Relaxed point defects in Si5P6O25 (R-3)

Each is one defect in a periodic cell, named by the atoms that it adds and removes. Nearby atoms may have rearranged, and its site needn't be the most stable one. Unless it was free, the lattice is the bulk crystal's, which may come from another functional.

One interstitial Cu atom (CuO25P6Si5, net moment 1 μB), relaxed in r2SCAN with the lattice free:
37
Lattice="7.9285 -0.0001 0.0009 3.9643 -6.8672 -0.0001 15.8561 -9.1571 -8.0175" pbc="T T T"
Si 19.842 -15.967 -8.015
O 16.21 -10.521 -7.042
O 14.479 -8.678 -7.044
O 16.942 -8.101 -7.041
O 20.827 -12.653 -6.119
O 18.255 -11.609 -6.12
O 20.442 -9.9 -6.114
Si 19.843 -11.388 -5.787
P 16.829 -11.081 -5.784
P 13.686 -8.93 -5.784
P 17.12 -7.285 -5.784
O 15.986 -12.256 -5.353
O 13.092 -7.612 -5.355
O 18.56 -7.427 -5.356
O 17.016 -10.022 -4.691
O 14.512 -9.621 -4.692
O 16.112 -7.654 -4.688
Si 11.914 -6.81 -4.36
O 19.842 -11.391 -4.137
Si 15.879 -9.1 -3.702
O 11.728 -8.262 -3.333
O 13.262 -6.246 -3.329
O 10.75 -5.927 -3.331
O 11.699 -3.637 -2.651
O 9.27 -8.587 -2.644
O 14.771 -8.214 -2.648
Si 7.951 -4.523 -2.558
P 10.735 -8.66 -2.243
P 14.105 -6.909 -2.242
P 10.904 -4.866 -2.244
O 7.304 -5.874 -1.914
O 9.444 -4.407 -1.913
O 7.104 -3.287 -1.914
O 10.866 -7.832 -0.988
O 13.324 -7.21 -0.986
O 11.557 -5.391 -0.988
Cu 4.002 -2.216 -0.47
